Relaxed point defects in Ag2CdSnSeS3 (Cm)

Each is one defect in a periodic cell, named by the atoms that it adds and removes. Nearby atoms may have rearranged, and its site needn't be the most stable one. Unless it was free, the lattice is the bulk crystal's, which may come from another functional.

Pd in place of one Ag atom (Ag11Cd6PdS18Se6Sn6, charge +1, atomic moments summing to 1.6 μB), relaxed in r2SCAN+rVV10:
48
Lattice="8.1808 -4.0459 -5.9978 -8.2478 4.0459 -6.0034 8.2143 8.0919 0.0028" pbc="T T T"
S 1.848 2.132 -10.604
S 6.139 6.179 -10.555
Cd 1.99 0.004 -9.126
Sn 1.937 4.07 -9.076
Cd 6.098 4.068 -9.113
Sn 6.107 8.095 -9.068
S 4.103 -0.001 -7.672
S 8.208 3.989 -7.663
S 4.123 8.087 -7.682
S -0.003 4.093 -7.637
Se 3.963 4.052 -7.551
Se -4.25 4.037 -7.526
Se 12.19 4.054 -7.513
Se 8.104 8.08 -7.507
Se -0.118 8.165 -7.497
Se 8.084 -0.155 -7.423
Ag -0.021 10.426 -6.064
Pd 8.168 -2.321 -6.041
Ag 4.187 -1.859 -5.966
Ag 4.14 1.887 -6.017
Ag 12.327 1.876 -5.972
Ag 8.212 2.118 -6.024
Ag 0.004 2.186 -6.009
Ag 8.224 5.875 -5.998
Ag -0.021 5.967 -5.962
Ag 4.089 6.217 -5.982
Ag 4.066 9.938 -5.997
Ag -4.182 6.179 -5.926
S 6.255 -2.073 -4.558
S 10.246 1.942 -4.552
S 2.062 1.97 -4.579
S -2.079 2.115 -4.584
S 6.151 5.962 -4.559
S 10.293 6.15 -4.576
S 2.003 10.017 -4.557
S 6.154 2.125 -4.534
S -2.099 5.962 -4.524
S 2.03 6.131 -4.513
Sn 2.056 0.023 -3.15
Cd 6.077 8.09 -3.161
Cd 6.144 0.035 -3.074
Sn -2.109 4.005 -3.072
Cd 2.058 4.024 -3.054
Sn 6.119 4.049 -3.056
Cd 10.242 4.047 -3.099
Sn 1.999 8.091 -3.074
S 0.039 0.096 -1.749
S 4.169 4.022 -1.618

Pd in place of one Ag atom (Ag11Cd6PdS18Se6Sn6, charge +3), loosely relaxed in r2SCAN+rVV10:
48
Lattice="8.1808 -4.0459 -5.9978 -8.2478 4.0459 -6.0034 8.2143 8.0919 0.0028" pbc="T T T"
S 6.328 6.292 -10.541
S 0.632 2.079 -10.335
S -1.456 2.092 -10.161
Cd 5.988 4.14 -9.187
Sn 1.723 4.186 -8.974
Cd 1.896 -0.228 -8.935
Sn 6.256 8.018 -8.851
Cd -2.179 4.263 -8.752
S 4.113 0.269 -7.781
S 8.085 3.868 -7.711
S 4.171 8.092 -7.661
Se 3.852 3.999 -7.631
Se 12.112 3.959 -7.559
Se -4.434 3.881 -7.452
Se -0.054 8.338 -7.526
Se 8.14 -0.243 -7.392
S -0.051 4.292 -7.372
Se 8.157 7.976 -7.197
Ag 3.627 -1.763 -6.592
Ag -3.634 6.078 -6.388
Ag 0.169 10.701 -6.242
Ag 4.052 6.146 -6.056
Ag 4.297 1.986 -5.952
Ag 8.241 2.105 -5.996
Ag 0.091 2.238 -5.99
Ag 8.385 5.605 -5.955
Ag -0.101 6.317 -5.869
Ag 4.038 9.814 -5.858
Ag 12.494 1.891 -5.842
S 6.17 5.9 -4.71
S 10.294 1.902 -4.584
S 2.163 2.002 -4.612
S -2.049 2.131 -4.65
S 2.031 6.072 -4.553
S 10.451 6.065 -4.603
S 1.923 9.979 -4.551
S -2.128 5.975 -4.468
S 6.234 2.099 -4.426
Cd 5.792 8.039 -3.411
Sn 2.076 0.001 -3.298
Sn -2.06 3.965 -3.092
Cd 10.31 3.997 -3.111
Sn 6.158 4.123 -3.076
Sn 1.886 7.989 -3.1
Cd 2.098 4.013 -3.035
S 8.115 8.12 -2.125
S 4.224 4.126 -1.597
Pd 0.421 1.519 -0.553

Pd in place of one Ag atom (Ag11Cd6PdS18Se6Sn6, atomic moments summing to 0.8 μB), loosely relaxed in r2SCAN+rVV10:
48
Lattice="8.1808 -4.0459 -5.9978 -8.2478 4.0459 -6.0034 8.2143 8.0919 0.0028" pbc="T T T"
S 1.837 2.035 -10.596
S 6.128 6.209 -10.559
Cd 1.983 -0.037 -9.092
Sn 1.945 3.994 -9.108
Cd 6.123 4.086 -9.13
Sn 6.104 8.127 -9.067
S 4.104 -0.001 -7.679
S 8.228 4.011 -7.672
S 4.108 8.074 -7.698
S 0.03 4.082 -7.632
Se 3.977 4.06 -7.57
Se 8.01 -0.161 -7.488
Se -4.231 4.033 -7.519
Se 12.224 4.039 -7.522
Se 8.084 8.076 -7.489
Se -0.13 8.151 -7.533
Ag 8.195 2.07 -6.078
Ag 4.212 -1.875 -5.98
Ag 4.133 1.894 -6.028
Ag 12.312 1.856 -5.967
Ag 0.002 2.187 -5.983
Ag 8.235 5.865 -5.975
Ag -0.02 5.987 -5.972
Ag -4.231 6.211 -5.964
Ag 4.106 6.225 -5.979
Ag 4.075 9.92 -6.008
Ag 0 10.37 -6.037
Pd 8.088 -2.287 -5.917
S 2.072 1.94 -4.566
S 10.218 1.893 -4.564
S -2.091 2.135 -4.571
S 6.16 2.146 -4.551
S -2.127 6.021 -4.586
S 10.316 6.127 -4.585
S 6.237 -2.014 -4.501
S 6.16 6.013 -4.535
S 2.034 6.13 -4.525
S 2.021 10 -4.549
Sn 2.057 -0.015 -3.129
Cd 1.98 4.017 -3.063
Cd 10.234 4.01 -3.132
Sn -2.119 4.081 -3.11
Sn 6.098 4.069 -3.074
Sn 2.025 8.078 -3.073
Cd 6.195 8.139 -3.091
Cd 6.16 0.095 -3.039
S 0.131 0.112 -1.667
S 4.131 4.038 -1.661

Pd in place of one Ag atom (Ag11Cd6PdS18Se6Sn6, charge +2, atomic moments summing to 0.8 μB), relaxed in r2SCAN+rVV10:
48
Lattice="8.1808 -4.0459 -5.9978 -8.2478 4.0459 -6.0034 8.2143 8.0919 0.0028" pbc="T T T"
S 1.848 2.127 -10.616
S 6.142 6.174 -10.576
Cd 2.01 0.002 -9.111
Sn 1.945 4.07 -9.08
Cd 6.116 4.064 -9.12
Sn 6.123 8.094 -9.084
S 4.122 0.002 -7.664
S 8.223 3.988 -7.669
S 4.14 8.101 -7.694
S 0.006 4.094 -7.638
Se 3.977 4.059 -7.56
Se -4.235 4.034 -7.547
Se 12.204 4.049 -7.528
Se 8.112 8.079 -7.513
Se -0.108 8.165 -7.52
Se 8.104 -0.143 -7.439
Ag -0.015 10.407 -6.065
Pd 8.188 -2.29 -6.024
Ag 4.188 -1.876 -5.971
Ag 4.15 1.904 -6.014
Ag 12.331 1.871 -5.987
Ag 8.23 2.123 -6.014
Ag 0.002 2.186 -6.003
Ag 8.222 5.875 -5.995
Ag -0.022 5.979 -5.968
Ag 4.101 6.233 -5.999
Ag 4.064 9.949 -5.995
Ag -4.187 6.152 -5.928
S 6.275 -2.072 -4.589
S 10.26 1.943 -4.567
S 2.066 1.977 -4.602
S -2.076 2.108 -4.597
S 6.163 2.119 -4.553
S 6.153 5.966 -4.575
S 10.303 6.154 -4.599
S 2.011 10.029 -4.569
S -2.104 5.966 -4.548
S 2.037 6.14 -4.544
Sn 2.062 0.027 -3.164
Cd 6.107 8.086 -3.155
Cd 6.161 0.027 -3.086
Sn -2.101 4.006 -3.086
Cd 2.073 4.04 -3.074
Sn 6.122 4.048 -3.069
Cd 10.259 4.054 -3.11
Sn 2.013 8.092 -3.088
S 0.059 0.107 -1.732
S 4.174 4.01 -1.625

Pd in place of one Ag atom (Ag31Cd16PdS48Se16Sn16, charge -1), relaxed in r2SCAN+rVV10:
128
Lattice="0 16.1838 0 -16.4285 0 -0.0056 -8.1473 8.0919 11.9984" pbc="T T T"
Ag -8.138 1.839 0.012
Ag -12.237 2.236 -0.004
Ag -3.985 2.211 0.028
Ag -4.035 5.866 0.026
Ag -8.17 9.94 0.014
Ag -12.294 10.26 0.002
Ag -4.071 14.009 0.008
Ag -12.31 5.897 0.052
Ag -16.412 14.45 0.056
Pd -16.303 1.439 0.198
S -14.378 2.181 1.324
S -10.219 1.946 1.449
S -1.938 1.9 1.421
S -6.107 2.131 1.443
S -14.4 6.02 1.447
S -10.24 6.177 1.444
S -1.975 6.168 1.404
S -2.018 10.032 1.442
S -14.376 10.222 1.44
S -6.134 10.225 1.447
S -14.35 14.062 1.428
S -6.134 5.996 1.451
S -10.254 10.038 1.451
S -6.155 14.086 1.457
S -2.068 14.245 1.49
S -10.254 14.258 1.452
Cd -14.482 16.259 2.744
Cd -2.026 4.035 2.826
Sn -14.365 4.048 2.882
Cd -10.264 4.06 2.894
Sn -6.163 4.059 2.915
Cd -14.392 8.113 2.88
Sn -10.282 8.102 2.917
Cd -6.167 8.109 2.893
Sn -2.054 8.08 2.883
Cd -10.276 12.147 2.901
Cd -2.063 12.125 2.904
Sn -14.392 12.152 2.907
Sn -6.185 12.152 2.92
Sn -10.317 16.194 2.911
Cd -6.176 16.203 2.897
Sn -2.097 16.199 2.934
S -12.333 16.221 4.238
S -16.354 4.046 4.287
S -8.134 4.055 4.313
S -12.263 8.108 4.299
S -4.027 8.082 4.287
S -16.363 12.136 4.31
S -8.151 12.138 4.324
S -4.074 16.175 4.349
Se -4.145 4.028 4.448
Se -12.37 4.073 4.489
Se -16.509 8.08 4.476
Se -8.286 8.113 4.485
Se -12.401 12.145 4.482
Se -4.189 12.125 4.486
Se -16.505 16.171 4.47
Se -8.311 16.185 4.472
Ag -12.25 14.371 5.947
Ag -16.337 5.86 5.999
Ag -8.125 5.896 6.015
Ag -20.429 6.205 5.964
Ag -12.222 6.25 6.003
Ag -20.437 9.905 5.991
Ag -12.256 9.935 6.007
Ag -16.355 10.258 5.982
Ag -16.343 13.976 6.007
Ag -8.141 13.993 6.016
Ag -20.518 14.289 6.027
Ag -20.488 18.04 6.026
Ag -12.216 18.019 5.986
Ag -16.343 18.366 5.975
Ag -8.147 18.359 5.994
Ag -8.127 10.281 6.054
S -6.071 6.147 7.429
S -14.312 6.177 7.445
S -14.336 10.032 7.45
S -18.423 10.215 7.448
S -10.24 10.273 7.435
S -18.438 14.08 7.431
S -10.236 14.147 7.436
S -14.313 14.27 7.443
S -14.309 18.125 7.44
S -18.427 18.31 7.435
S -18.416 5.988 7.452
S -10.2 6.027 7.467
S -6.069 10.043 7.454
S -6.142 14.218 7.514
S -6.136 18.111 7.486
S -10.209 18.338 7.472
Cd -18.476 8.099 8.899
Sn -14.358 8.103 8.922
Sn -6.168 8.09 8.912
Cd -10.23 8.171 8.89
Sn -18.479 12.151 8.905
Cd -14.337 12.153 8.884
Sn -10.21 12.208 8.934
Cd -18.45 16.192 8.874
Sn -14.351 16.198 8.913
Cd -10.219 16.227 8.915
Sn -6.159 16.172 8.945
Sn -18.469 20.233 8.909
Cd -14.335 20.238 8.876
Cd -6.143 20.245 8.908
Sn -10.241 20.276 8.931
Cd -6.215 12.106 8.995
S -16.339 8.092 10.311
S -8.133 8.155 10.332
S -12.227 12.147 10.305
S -20.442 12.183 10.307
S -16.329 16.191 10.307
S -20.435 20.227 10.313
S -12.224 20.247 10.318
S -8.113 16.121 10.37
Se -20.585 8.122 10.482
Se -12.361 8.12 10.484
Se -16.472 12.131 10.464
Se -20.564 16.18 10.474
Se -12.363 16.181 10.487
Se -16.463 20.224 10.467
Se -8.256 20.304 10.516
Se -8.305 11.761 10.589
Ag -8.074 14.026 11.823
Ag -24.533 18.059 11.941
Ag -16.311 14.302 11.985
Ag -12.197 18.362 11.992
Ag -20.423 22.104 11.981
Ag -16.329 22.403 11.991

Nb in place of one Ag atom (Ag11Cd6NbS18Se6Sn6, charge +4), loosely relaxed in r2SCAN+rVV10:
48
Lattice="8.1808 -4.0459 -5.9978 -8.2478 4.0459 -6.0034 8.2143 8.0919 0.0028" pbc="T T T"
S 1.808 2.114 -10.679
S 6.132 6.108 -10.583
Cd 6.078 4.003 -9.121
Cd 1.953 -0.182 -9.05
Sn 1.951 4.208 -9.021
Sn 6.109 7.912 -9.011
S 8.166 3.964 -7.673
S -0.017 4.061 -7.66
S 4.119 8.07 -7.696
S 4.057 0.1 -7.641
Se 8.062 -0.092 -7.451
Se -4.174 3.878 -7.523
Se 3.961 4.065 -7.532
Se 8.093 8.108 -7.478
Se -0.079 8.185 -7.488
Se 12.121 4.055 -7.449
Nb 8.17 -2.075 -6.047
Ag 4.139 -1.802 -6.026
Ag 12.354 1.836 -6.016
Ag -0.021 2.206 -6.016
Ag 8.238 5.855 -6.031
Ag -4.178 6.044 -6.036
Ag -0.047 5.961 -6.003
Ag 4.133 6.243 -5.958
Ag -0.021 10.403 -6.028
Ag 4.05 1.959 -5.938
Ag 8.258 2.2 -5.938
Ag 4.137 9.809 -5.914
S 6.284 -2.158 -4.667
S 10.298 1.975 -4.579
S 6.136 2.171 -4.578
S -2.136 5.943 -4.577
S 2.01 6.149 -4.56
S 10.284 6.189 -4.591
S 2.031 9.972 -4.58
S 1.977 1.978 -4.532
S -2.024 2.066 -4.523
S 6.196 5.99 -4.541
Sn 2.173 0.024 -3.157
Cd 2.254 4.089 -3.156
Cd 6.165 0.16 -3.088
Sn -2.262 4.014 -3.147
Cd 10.241 4.09 -3.116
Cd 5.926 8.05 -3.132
Sn 1.96 8.061 -3.062
Sn 6.164 4.073 -3.045
S 0.082 0.208 -1.577
S 4.212 3.974 -1.601

Nb in place of one Ag atom (Ag11Cd6NbS18Se6Sn6, charge +2, atomic moments summing to 1.7 μB), loosely relaxed in r2SCAN+rVV10:
48
Lattice="8.1808 -4.0459 -5.9978 -8.2478 4.0459 -6.0034 8.2143 8.0919 0.0028" pbc="T T T"
S 1.902 2.07 -10.586
S 6.143 6.148 -10.557
Cd 1.992 -0.124 -9.058
Cd 6.062 4.025 -9.131
Sn 1.938 4.113 -9.054
Sn 6.111 8.015 -9.03
S 4.111 0.054 -7.663
S 8.165 3.99 -7.686
S -0.027 4.073 -7.665
S 4.124 8.071 -7.684
Se -4.225 3.926 -7.551
Se 8.107 0.007 -7.486
Se 12.132 4.034 -7.479
Se 3.95 4.073 -7.539
Se -0.084 8.141 -7.505
Se 8.103 8.095 -7.481
Nb 8.181 -2.086 -6.033
Ag 4.124 -1.835 -6.031
Ag 12.356 1.839 -5.981
Ag 4.113 1.932 -5.998
Ag -0.007 2.209 -6.008
Ag 8.233 5.858 -6.016
Ag -0.05 5.952 -5.973
Ag -4.181 6.083 -6.037
Ag -0.018 10.353 -6.038
Ag 8.246 2.239 -5.937
Ag 4.122 6.242 -5.944
Ag 4.094 9.857 -5.946
S 6.214 -2.124 -4.607
S 10.283 1.946 -4.559
S 2.036 1.968 -4.573
S -2.056 2.087 -4.557
S 6.144 2.165 -4.556
S -2.135 5.95 -4.564
S 10.276 6.171 -4.573
S 2.014 9.982 -4.56
S 6.187 5.997 -4.53
S 2.015 6.128 -4.544
Sn 2.072 0.027 -3.151
Cd 6.141 0.107 -3.102
Sn -2.146 4.017 -3.114
Cd 2.16 4.046 -3.115
Cd 10.258 4.062 -3.114
Sn 1.962 8.057 -3.072
Cd 5.999 8.088 -3.12
Sn 6.15 4.072 -3.048
S 0.039 0.115 -1.641
S 4.195 4.003 -1.615

Nb in place of one Ag atom (Ag11Cd6NbS18Se6Sn6), loosely relaxed in r2SCAN+rVV10:
48
Lattice="8.1808 -4.0459 -5.9978 -8.2478 4.0459 -6.0034 8.2143 8.0919 0.0028" pbc="T T T"
S 1.884 1.353 -10.912
S 6.185 6.197 -10.515
Sn 2.122 3.811 -9.097
Cd 5.962 4.062 -9.062
Cd -1.969 4.192 -8.969
Cd 2.031 -0.371 -8.944
Sn 6.135 8.004 -8.941
S 4.157 0.024 -7.71
S 4.103 8.122 -7.677
Se -4.227 3.749 -7.626
S 8.109 3.818 -7.635
S 0.098 4.236 -7.612
Se 12.143 4.016 -7.503
Se -0.066 8.164 -7.516
Se -0.089 0.049 -7.404
Se 4.027 4.354 -7.353
Se 8.515 -0.236 -7.004
Ag -4.217 5.998 -6.356
Ag 4.058 2.029 -6.251
Ag -0.127 10.438 -6.181
Ag 8.242 5.792 -6.103
Nb 8.201 -2.37 -5.992
Ag 4.267 -1.823 -6.039
Ag -0.063 2.379 -5.988
Ag 12.328 1.876 -5.864
Ag -0.22 6.027 -5.85
Ag 4.104 6.465 -5.753
Ag 3.954 9.79 -5.791
Ag 8.203 2.218 -5.719
S 10.312 6.13 -4.667
S -2.419 6.208 -4.689
S 2.051 1.973 -4.625
S -2.16 2.248 -4.613
S 6.284 -2.121 -4.509
S 10.298 1.922 -4.453
S 6 2.143 -4.514
S 1.938 6.027 -4.501
S 6.257 6.028 -4.512
S 1.81 9.796 -4.525
Cd 5.905 8.238 -3.283
Sn 2.091 -0.006 -3.249
Cd 10.255 4.038 -3.16
Cd 2.159 3.954 -3.065
Sn 6.161 4.085 -3.056
Sn -1.891 4.296 -3.109
Sn 1.911 7.924 -3
S -0.043 0.135 -1.839
S 4.218 4.118 -1.616

Nb in place of one Ag atom (Ag11Cd6NbS18Se6Sn6, charge -3, atomic moments summing to 0.7 μB), loosely relaxed in r2SCAN+rVV10:
48
Lattice="8.1808 -4.0459 -5.9978 -8.2478 4.0459 -6.0034 8.2143 8.0919 0.0028" pbc="T T T"
S 1.778 1.132 -10.978
S 6.091 6.456 -10.344
Cd 5.989 4.245 -9.164
Sn 2.244 3.75 -9.12
Cd -1.781 4.206 -9.072
Sn 6.195 0.336 -9.027
Cd 2.105 7.993 -8.958
Cd 1.65 -0.396 -8.879
Sn 5.788 8.533 -8.824
S 3.93 -0.001 -7.903
Se -4.062 3.811 -7.789
S 8.095 3.808 -7.693
Se 12.142 3.893 -7.608
S 0.207 4.178 -7.608
Se -0.04 8.253 -7.405
Se 4.137 4.269 -7.326
S 3.917 7.897 -7.257
Se 7.894 7.988 -7.258
Se 8.936 -0.063 -7.138
Ag 4.237 -1.868 -6.291
Ag 4.141 1.894 -6.328
Ag -4.335 5.955 -6.321
Nb 8.278 -2.172 -6.215
Ag 8.433 5.684 -6.056
Ag -0.295 10.575 -6.07
Ag -0.019 2.245 -6.036
Ag -0.33 5.974 -5.926
Ag 3.909 10.004 -5.887
Ag 12.386 1.832 -5.782
Ag 8.232 2.249 -5.74
Ag 4.171 6.169 -5.459
S 6.412 -1.567 -5.051
S 2.137 1.796 -4.727
S -2.166 2.399 -4.679
S 10.536 5.845 -4.694
S -2.47 6.275 -4.688
S 6.055 2.241 -4.502
S 1.835 5.928 -4.516
S 1.77 9.774 -4.523
S 10.3 1.93 -4.401
S 6.422 6.058 -4.447
Cd 5.806 8.365 -3.447
Sn 2.043 -0.219 -3.276
Cd 2.348 3.778 -3.255
Sn 1.884 7.864 -3.068
Sn 6.245 4.134 -2.985
S -0.327 0.245 -1.822
S 4.268 4.117 -1.625

Nb in place of one Ag atom (Ag11Cd6NbS18Se6Sn6, charge -1, atomic moments summing to 0.8 μB), loosely relaxed in r2SCAN+rVV10:
48
Lattice="8.1808 -4.0459 -5.9978 -8.2478 4.0459 -6.0034 8.2143 8.0919 0.0028" pbc="T T T"
S 1.877 1.168 -10.969
S 6.201 6.288 -10.494
Sn 2.19 3.838 -9.189
Cd 5.985 4.142 -9.071
Cd -1.871 4.204 -9.028
Cd 1.987 -0.379 -8.905
Sn 6.084 8.15 -8.941
S 4.151 0.026 -7.736
Se -4.156 3.753 -7.693
S 8.119 3.824 -7.632
S 0.166 4.257 -7.638
S 4.08 8.08 -7.583
Se 12.177 3.987 -7.537
Se -0.082 8.167 -7.476
Se 4.051 4.379 -7.358
Se 8.092 8.119 -7.371
Se 8.554 -0.247 -6.929
Ag 4.036 2.04 -6.3
Ag -4.254 5.98 -6.348
Ag -0.15 10.48 -6.189
Nb 8.2 -2.467 -6.058
Ag 4.297 -1.847 -6.1
Ag 8.282 5.766 -6.077
Ag -0.067 2.379 -6.047
Ag 12.345 1.875 -5.813
Ag -0.261 5.993 -5.84
Ag 3.943 9.841 -5.786
Ag 8.156 2.174 -5.724
Ag 4.097 6.417 -5.658
S 10.363 6.117 -4.677
S -2.449 6.275 -4.685
S 6.346 -2.035 -4.602
S 2.052 1.996 -4.636
S -2.154 2.32 -4.631
S 10.286 2.025 -4.453
S 5.969 2.179 -4.509
S 1.905 5.987 -4.474
S 6.288 6.03 -4.496
S 1.8 9.777 -4.506
Cd 5.903 8.29 -3.355
Sn 2.155 0.003 -3.3
Cd 10.265 4.08 -3.088
Sn -1.861 4.367 -3.091
Cd 2.092 3.924 -2.986
Sn 6.149 4.099 -3.025
Sn 1.915 7.9 -3.001
S -0.011 0.082 -1.97
S 4.205 4.128 -1.594

Nb in place of one Ag atom (Ag11Cd6NbS18Se6Sn6, charge +1, atomic moments summing to 0.8 μB), loosely relaxed in r2SCAN+rVV10:
48
Lattice="8.1808 -4.0459 -5.9978 -8.2478 4.0459 -6.0034 8.2143 8.0919 0.0028" pbc="T T T"
S 1.903 1.986 -10.575
S 6.144 6.156 -10.518
Cd 6.049 3.999 -9.15
Cd 2.009 -0.164 -9.023
Sn 1.965 4.051 -9.048
Sn 6.097 8.031 -8.993
S 4.149 0.017 -7.701
S 8.143 3.948 -7.672
S 4.089 8.03 -7.664
Se -4.255 3.877 -7.569
S -0.009 4.078 -7.649
Se 12.14 4.006 -7.492
Se 3.973 4.116 -7.509
Se -0.072 8.119 -7.521
Se 8.104 8.109 -7.456
Se 8.284 -0.059 -7.273
Ag 4.17 -1.846 -6.061
Ag 4.095 1.903 -6.096
Ag -4.235 6.063 -6.136
Ag -0.048 10.312 -6.051
Nb 8.198 -2.109 -5.981
Ag 8.246 5.858 -6.03
Ag 12.373 1.845 -5.946
Ag -0.009 2.241 -5.943
Ag 8.217 2.261 -5.857
Ag -0.093 5.941 -5.929
Ag 4.11 6.259 -5.876
Ag 4.037 9.83 -5.94
S 6.237 -2.118 -4.593
S 2.077 1.957 -4.588
S -2.113 2.09 -4.592
S -2.234 6.007 -4.644
S 10.322 6.116 -4.624
S 10.291 1.906 -4.544
S 6.091 2.144 -4.539
S 6.209 5.993 -4.519
S 1.986 6.091 -4.52
S 1.969 9.941 -4.534
Sn 2 -0.017 -3.166
Cd 6.145 0.09 -3.065
Cd 2.143 3.993 -3.091
Cd 10.262 4.042 -3.144
Sn -1.999 4.069 -3.11
Cd 6.017 8.126 -3.139
Sn 6.151 4.062 -3.048
Sn 1.947 8.021 -3.049
S -0.022 0.138 -1.558
S 4.2 4.035 -1.62

Nb in place of one Ag atom (Ag11Cd6NbS18Se6Sn6, charge +3, atomic moments summing to 0.8 μB), loosely relaxed in r2SCAN+rVV10:
48
Lattice="8.1808 -4.0459 -5.9978 -8.2478 4.0459 -6.0034 8.2143 8.0919 0.0028" pbc="T T T"
S 1.825 2.078 -10.601
S 6.139 6.125 -10.578
Cd 6.07 4.013 -9.131
Cd 1.975 -0.16 -9.042
Sn 1.945 4.165 -9.047
Sn 6.108 7.958 -9.025
S 8.162 3.969 -7.677
S -0.015 4.078 -7.661
S 4.12 8.069 -7.694
S 4.081 0.078 -7.635
Se 8.107 -0.081 -7.499
Se -4.203 3.895 -7.521
Se 3.956 4.07 -7.54
Se 12.121 4.051 -7.467
Se 8.091 8.098 -7.478
Se -0.077 8.188 -7.491
Nb 8.173 -2.098 -6.042
Ag 4.155 -1.823 -6.013
Ag 12.357 1.839 -6.016
Ag 4.089 1.961 -5.959
Ag -0.016 2.212 -6.022
Ag 8.253 2.197 -5.951
Ag 8.238 5.853 -6.02
Ag -0.057 5.971 -5.988
Ag -4.205 6.056 -6.018
Ag 4.122 6.24 -5.956
Ag -0.019 10.423 -6.042
Ag 4.12 9.81 -5.918
S 6.271 -2.132 -4.605
S 2.006 1.971 -4.556
S 10.294 1.964 -4.578
S 6.151 2.164 -4.561
S -2.147 5.941 -4.569
S 2.009 6.142 -4.556
S 10.29 6.185 -4.585
S 2.017 9.98 -4.57
S -2.037 2.084 -4.536
S 6.188 5.988 -4.539
Sn 2.133 0.028 -3.151
Cd 2.23 4.07 -3.151
Cd 6.149 0.138 -3.077
Sn -2.21 4.016 -3.115
Cd 10.248 4.078 -3.121
Sn 1.954 8.061 -3.069
Cd 5.941 8.068 -3.144
Sn 6.163 4.072 -3.044
S 0.048 0.187 -1.645
S 4.208 3.976 -1.605

Fe in place of one Ag atom (Ag11Cd6FeS18Se6Sn6, charge +1, atomic moments summing to 3.7 μB), relaxed in r2SCAN+rVV10:
48
Lattice="8.1808 -4.0459 -5.9978 -8.2478 4.0459 -6.0034 8.2143 8.0919 0.0028" pbc="T T T"
S 1.823 2.095 -10.654
S 6.132 6.138 -10.572
Cd 1.989 -0.043 -9.15
Cd 6.08 4.037 -9.111
Sn 1.918 4.066 -9.119
Sn 6.137 8.057 -9.105
S 4.076 0.021 -7.672
S 8.196 4.024 -7.675
S -0.026 4.067 -7.69
S 4.161 8.088 -7.719
Se 3.921 4.05 -7.568
Se 8.084 -0.077 -7.464
Se -4.184 3.975 -7.543
Se 12.153 4.073 -7.472
Se -0.102 8.101 -7.527
Se 8.115 8.089 -7.526
Ag -0.009 10.302 -6.054
Fe 8.184 -2.095 -6.033
Ag 4.061 1.903 -6.004
Ag 12.331 1.857 -6.004
Ag -0.011 2.197 -6.016
Ag 8.212 2.177 -5.998
Ag -0.025 5.923 -5.967
Ag 8.212 5.892 -5.986
Ag -4.168 6.114 -5.97
Ag 4.122 6.236 -5.993
Ag 4.13 9.885 -5.973
Ag 4.121 -1.819 -5.945
S 6.293 -2.13 -4.654
S 10.256 1.946 -4.573
S 6.122 2.151 -4.577
S 2.037 9.988 -4.579
S 2.015 1.962 -4.527
S -2.048 2.081 -4.521
S -2.1 5.942 -4.523
S 6.159 6.014 -4.504
S 2.038 6.135 -4.53
S 10.247 6.202 -4.514
Cd 6.15 0.032 -3.17
Sn 2.036 0.046 -3.055
Sn -2.131 4.008 -3.061
Cd 2.086 4.051 -3.067
Sn 6.125 4.053 -3.064
Cd 10.265 4.051 -3.114
Sn 1.993 8.081 -3.073
Cd 6.107 8.097 -3.031
S 4.181 3.995 -1.621
S 0.063 0.176 -1.546

Fe in place of one Ag atom (Ag11Cd6FeS18Se6Sn6, charge +3, atomic moments summing to 3.7 μB), relaxed in r2SCAN+rVV10:
48
Lattice="8.1808 -4.0459 -5.9978 -8.2478 4.0459 -6.0034 8.2143 8.0919 0.0028" pbc="T T T"
S 1.829 2.109 -10.695
S 6.119 6.117 -10.588
Cd 1.986 -0.049 -9.147
Cd 6.087 4.024 -9.098
Sn 1.915 4.089 -9.103
Sn 6.141 8.028 -9.101
S 4.063 0.033 -7.656
S 8.204 4.021 -7.668
S -0.034 4.052 -7.681
S 4.168 8.091 -7.717
Se 3.922 4.049 -7.569
Se -4.169 3.973 -7.534
Se 12.146 4.069 -7.468
Se -0.105 8.112 -7.522
Se 8.12 8.098 -7.531
Se 8.082 -0.085 -7.441
Fe 8.184 -2.096 -6.037
Ag 4.093 -1.824 -5.955
Ag 4.06 1.917 -5.984
Ag 12.313 1.855 -5.997
Ag -0.007 2.189 -5.999
Ag 8.216 2.19 -5.98
Ag -0.023 5.921 -5.984
Ag 8.198 5.9 -5.995
Ag -4.13 6.119 -5.968
Ag 4.107 6.238 -5.995
Ag 4.133 9.886 -5.969
Ag -0.01 10.296 -6.023
S 6.288 -2.137 -4.691
S 10.254 1.96 -4.578
S 6.124 2.148 -4.589
S 2.046 9.996 -4.592
S 2.01 1.965 -4.532
S -2.043 2.066 -4.529
S -2.079 5.933 -4.523
S 6.151 6.016 -4.524
S 2.033 6.134 -4.542
S 10.228 6.207 -4.522
Cd 6.153 0.04 -3.167
Sn 2.073 0.045 -3.057
Sn -2.171 3.994 -3.072
Cd 2.117 4.061 -3.072
Sn 6.131 4.06 -3.069
Cd 10.264 4.068 -3.1
Sn 1.996 8.082 -3.078
Cd 6.083 8.08 -3.033
S 4.192 3.994 -1.613
S 0.067 0.178 -1.525
